Relaxed surfaces of Si9V8As6Ge (Cm)

Miller indices refer to the conventional cell with roughly a = 9.5 Å, b = 9.5 Å, c = 7.5 Å, beta = 90.0°. A slab's termination, or an adsorbate's site, needn't be the most stable one. Unless it was free, the lattice is the bulk crystal's, which may come from another functional.

A (001) slab (12 As, 2 Ge, 18 Si and 16 V atoms), relaxed in RPBE with the first 24 atoms held:
48
Lattice="6.8243 0 0 -0.0022 6.8243 0 0 0 28.0262" pbc="T T F"
As 3.41 3.411 6.012
As 6.819 3.412 6.037
As 3.41 6.82 6.037
Si 6.817 6.819 6.621
V 1.724 1.725 7.095
V 5.092 1.725 7.104
V 1.723 5.093 7.104
V 5.091 5.093 7.117
Si 3.407 1.705 8.998
Si 6.822 1.709 8.986
Si 1.704 3.407 8.998
Si 5.112 3.408 9.018
Si 3.407 5.113 9.018
Si 6.82 5.108 9.006
Si 1.707 6.823 8.986
Si 5.106 6.821 9.006
V 0.013 0.013 10.873
V 3.391 0.014 10.895
V 0.013 3.391 10.895
V 3.393 3.394 10.912
As 1.672 1.672 11.94
As 5.146 1.668 11.938
As 1.666 5.147 11.938
Ge 5.143 5.145 11.945
As 3.432 3.433 13.63
As 6.8 3.435 13.622
As 3.433 6.801 13.622
Si 6.797 6.799 13.596
V 1.7 1.701 14.632
V 5.119 1.703 14.645
V 1.701 5.119 14.645
V 5.118 5.119 14.678
Si 1.703 0.001 16.525
Si 0 1.703 16.525
Si 3.409 1.704 16.535
Si 1.703 3.41 16.535
Si 5.119 0.005 16.55
Si 5.117 3.406 16.561
Si 0.003 5.119 16.55
Si 3.404 5.118 16.561
V 0.035 0.035 18.433
V 3.376 0.034 18.439
V 0.033 3.376 18.439
V 3.375 3.376 18.438
Ge 5.116 5.118 19.113
As 1.704 1.705 19.512
As 5.116 1.704 19.501
As 1.703 5.117 19.501

A (001) slab with H added as an adsorbate (12 As, 2 Ge, 1 H, 18 Si and 16 V atoms), relaxed in RPBE with the first 24 atoms held:
49
Lattice="6.8243 0 0 -0.0022 6.8243 0 0 0 28.0262" pbc="T T F"
As 1.705 1.705 6.023
As 5.117 1.705 6.038
As 1.703 5.118 6.038
Ge 5.117 5.118 6.422
V 0.036 0.036 7.104
V 3.375 0.035 7.098
V 0.034 3.375 7.098
V 3.375 3.376 7.097
Si 1.703 0.001 9.013
Si 5.12 0.005 8.986
Si 0.001 1.703 9.013
Si 3.409 1.705 9.002
Si 1.704 3.41 9.002
Si 5.117 3.406 8.975
Si 0.003 5.12 8.986
Si 3.404 5.118 8.975
V 1.703 1.703 10.909
V 5.117 1.705 10.891
V 1.704 5.117 10.891
V 5.116 5.117 10.857
As 3.431 3.432 11.915
As 6.801 3.435 11.917
As 3.432 6.802 11.917
Si 6.798 6.8 11.945
As 1.674 1.675 13.604
As 5.145 1.67 13.602
As 1.668 5.145 13.602
Ge 5.142 5.143 13.597
V 3.393 0.012 14.642
V 0.011 3.393 14.642
V 3.395 3.397 14.627
V 0.012 0.012 14.659
Si 3.407 1.705 16.535
Si 1.704 3.408 16.535
Si 5.113 3.409 16.517
Si 3.408 5.115 16.517
Si 6.82 5.113 16.532
Si 5.11 6.822 16.532
Si 6.823 1.706 16.551
Si 1.704 6.823 16.551
V 1.714 1.715 18.44
V 5.104 1.714 18.432
V 1.713 5.104 18.432
V 5.103 5.104 18.421
As 6.819 3.412 19.393
As 3.41 6.82 19.393
Si 6.818 6.82 19.379
As 3.411 3.412 19.5
H 6.813 6.815 20.896

A (001) slab with H added as an adsorbate (12 As, 2 Ge, 1 H, 18 Si and 16 V atoms), relaxed in RPBE with the first 24 atoms held:
49
Lattice="6.8243 0 0 -0.0022 6.8243 0 0 0 28.0262" pbc="T T F"
As 3.41 3.411 6.012
As 6.819 3.412 6.037
As 3.41 6.82 6.037
Si 6.817 6.819 6.621
V 1.724 1.725 7.095
V 5.092 1.725 7.104
V 1.723 5.093 7.104
V 5.091 5.093 7.117
Si 3.407 1.705 8.998
Si 6.822 1.709 8.986
Si 1.704 3.407 8.998
Si 5.112 3.408 9.018
Si 3.407 5.113 9.018
Si 6.82 5.108 9.006
Si 1.707 6.823 8.986
Si 5.106 6.821 9.006
V 0.013 0.013 10.873
V 3.391 0.014 10.895
V 0.013 3.391 10.895
V 3.393 3.394 10.912
As 1.672 1.672 11.94
As 5.146 1.668 11.938
As 1.666 5.147 11.938
Ge 5.143 5.145 11.945
As 3.428 3.429 13.63
As 6.801 3.43 13.622
As 3.428 6.802 13.622
Si 6.798 6.8 13.598
V 1.698 1.698 14.633
V 5.116 1.701 14.647
V 1.699 5.117 14.647
V 5.115 5.117 14.672
Si 3.407 1.702 16.536
Si 6.821 1.7 16.527
Si 1.701 3.407 16.536
Si 6.822 5.117 16.547
Si 1.698 6.822 16.527
Si 5.114 6.823 16.547
Si 5.114 3.406 16.557
Si 3.404 5.115 16.557
V 0.018 0.018 18.437
V 3.387 0.018 18.442
V 0.017 3.387 18.442
V 3.386 3.387 18.442
As 5.114 1.702 19.4
As 1.7 5.115 19.4
As 1.701 1.702 19.494
Ge 5.113 5.115 19.506
H 5.114 5.116 21.078

A (001) slab (12 As, 2 Ge, 18 Si and 16 V atoms), relaxed in RPBE with the first 24 atoms held:
48
Lattice="6.8243 0 0 -0.0022 6.8243 0 0 0 28.0262" pbc="T T F"
As 1.705 1.705 6.023
As 5.117 1.705 6.038
As 1.703 5.118 6.038
Ge 5.117 5.118 6.422
V 0.036 0.036 7.104
V 3.375 0.035 7.098
V 0.034 3.375 7.098
V 3.375 3.376 7.097
Si 1.703 0.001 9.013
Si 5.12 0.005 8.986
Si 0.001 1.703 9.013
Si 3.409 1.705 9.002
Si 1.704 3.41 9.002
Si 5.117 3.406 8.975
Si 0.003 5.12 8.986
Si 3.404 5.118 8.975
V 1.703 1.703 10.909
V 5.117 1.705 10.891
V 1.704 5.117 10.891
V 5.116 5.117 10.857
As 3.431 3.432 11.915
As 6.801 3.435 11.917
As 3.432 6.802 11.917
Si 6.798 6.8 11.945
As 1.673 1.674 13.602
As 5.147 1.669 13.6
As 1.667 5.147 13.6
Ge 5.143 5.145 13.595
V 3.394 0.013 14.638
V 0.012 3.394 14.638
V 3.396 3.397 14.631
V 0.012 0.012 14.663
Si 1.71 -0.001 16.546
Si -0.001 1.71 16.546
Si 3.408 1.706 16.538
Si 1.704 3.409 16.538
Si 5.114 3.41 16.52
Si 3.408 5.115 16.52
Si 6.82 5.109 16.529
Si 5.107 6.822 16.529
V 1.723 1.724 18.44
V 5.095 1.724 18.432
V 1.723 5.096 18.432
V 5.094 5.095 18.421
Si 6.819 6.821 18.913
As 3.411 3.412 19.52
As 6.821 3.413 19.501
As 3.41 6.822 19.501

A (001) slab with S added as an adsorbate (12 As, 2 Ge, 1 S, 18 Si and 16 V atoms), relaxed in RPBE with the first 24 atoms held:
49
Lattice="6.8243 0 0 -0.0022 6.8243 0 0 0 28.0262" pbc="T T F"
As 1.705 1.705 6.023
As 5.117 1.705 6.038
As 1.703 5.118 6.038
Ge 5.117 5.118 6.422
V 0.036 0.036 7.104
V 3.375 0.035 7.098
V 0.034 3.375 7.098
V 3.375 3.376 7.097
Si 1.703 0.001 9.013
Si 5.12 0.005 8.986
Si 0.001 1.703 9.013
Si 3.409 1.705 9.002
Si 1.704 3.41 9.002
Si 5.117 3.406 8.975
Si 0.003 5.12 8.986
Si 3.404 5.118 8.975
V 1.703 1.703 10.909
V 5.117 1.705 10.891
V 1.704 5.117 10.891
V 5.116 5.117 10.857
As 3.431 3.432 11.915
As 6.801 3.435 11.917
As 3.432 6.802 11.917
Si 6.798 6.8 11.945
As 1.677 1.669 13.599
As 5.141 1.665 13.597
As 1.672 5.15 13.598
Ge 5.137 5.15 13.593
V 0.011 3.392 14.609
V 3.397 3.395 14.626
V 0.01 0.011 14.668
V 3.393 0.012 14.659
Si 6.82 1.717 16.527
Si 1.697 3.408 16.492
Si 5.115 3.41 16.46
Si 6.819 5.103 16.509
Si 1.699 -0.001 16.578
Si 3.4 1.702 16.587
Si 3.4 5.118 16.568
Si 5.108 6.822 16.555
V 1.627 1.753 18.445
V 5.17 1.799 18.442
V 5.171 5.025 18.428
V 1.627 5.069 18.436
Si 6.743 6.822 19.178
As 3.389 3.413 19.28
As 6.817 3.414 19.519
As 4.644 6.82 20.185
S 1.752 6.82 20.253

A (001) slab with S added as an adsorbate (12 As, 2 Ge, 1 S, 18 Si and 16 V atoms), relaxed in RPBE with the first 24 atoms held:
49
Lattice="6.8243 0 0 -0.0022 6.8243 0 0 0 28.0262" pbc="T T F"
As 3.41 3.411 6.012
As 6.819 3.412 6.037
As 3.41 6.82 6.037
Si 6.817 6.819 6.621
V 1.724 1.725 7.095
V 5.092 1.725 7.104
V 1.723 5.093 7.104
V 5.091 5.093 7.117
Si 3.407 1.705 8.998
Si 6.822 1.709 8.986
Si 1.704 3.407 8.998
Si 5.112 3.408 9.018
Si 3.407 5.113 9.018
Si 6.82 5.108 9.006
Si 1.707 6.823 8.986
Si 5.106 6.821 9.006
V 0.013 0.013 10.873
V 3.391 0.014 10.895
V 0.013 3.391 10.895
V 3.393 3.394 10.912
As 1.672 1.672 11.94
As 5.146 1.668 11.938
As 1.666 5.147 11.938
Ge 5.143 5.145 11.945
As 3.436 3.429 13.625
As 6.799 3.431 13.617
As 3.437 6.804 13.619
Si 6.795 6.801 13.594
V 1.7 1.698 14.622
V 1.702 5.123 14.622
V 5.12 1.702 14.661
V 5.119 5.119 14.684
Si 1.703 0 16.507
Si 1.705 3.404 16.476
Si 0.012 5.121 16.537
Si 3.397 5.121 16.547
Si 5.12 0 16.581
Si 0.005 1.694 16.57
Si 3.405 1.694 16.58
Si 5.117 3.401 16.563
V 0.138 3.418 18.437
V 3.271 3.417 18.437
V 0.037 6.791 18.453
V 3.368 6.793 18.459
Ge 5.117 4.997 19.174
As 1.704 1.677 19.478
As 1.703 5.122 19.501
As 5.116 2.566 19.96
S 5.119 0.085 20.395

A (001) slab (12 As, 2 Ge, 18 Si and 16 V atoms), relaxed in RPBE with the first 24 atoms held:
48
Lattice="6.8243 0 0 -0.0022 6.8243 0 0 0 28.0262" pbc="T T F"
As 1.705 1.705 6.023
As 5.117 1.705 6.038
As 1.703 5.118 6.038
Ge 5.117 5.118 6.422
V 0.036 0.036 7.104
V 3.375 0.035 7.098
V 0.034 3.375 7.098
V 3.375 3.376 7.097
Si 1.703 0.001 9.013
Si 5.12 0.005 8.986
Si 0.001 1.703 9.013
Si 3.409 1.705 9.002
Si 1.704 3.41 9.002
Si 5.117 3.406 8.975
Si 0.003 5.12 8.986
Si 3.404 5.118 8.975
V 1.703 1.703 10.909
V 5.117 1.705 10.891
V 1.704 5.117 10.891
V 5.116 5.117 10.857
As 3.431 3.432 11.915
As 6.801 3.435 11.917
As 3.432 6.802 11.917
Si 6.798 6.8 11.945
As 1.674 1.671 13.602
As 5.139 1.667 13.599
As 1.667 5.152 13.601
Ge 5.136 5.151 13.595
V 0.003 3.393 14.609
V 3.391 3.4 14.628
V 0.013 0.015 14.664
V 3.39 0.014 14.666
Si 5.117 0 16.547
Si 6.819 1.712 16.528
Si 1.685 3.411 16.502
Si 5.109 3.412 16.473
Si 6.819 5.112 16.51
Si 1.701 0.002 16.623
Si 3.401 1.708 16.587
Si 3.4 5.118 16.569
V 1.618 1.829 18.424
V 5.19 1.779 18.444
V 1.617 5 18.417
V 5.19 5.05 18.431
Si 0.064 0 19.211
As 3.37 3.416 19.333
As 6.796 3.417 19.553
As 4.608 6.822 20.14
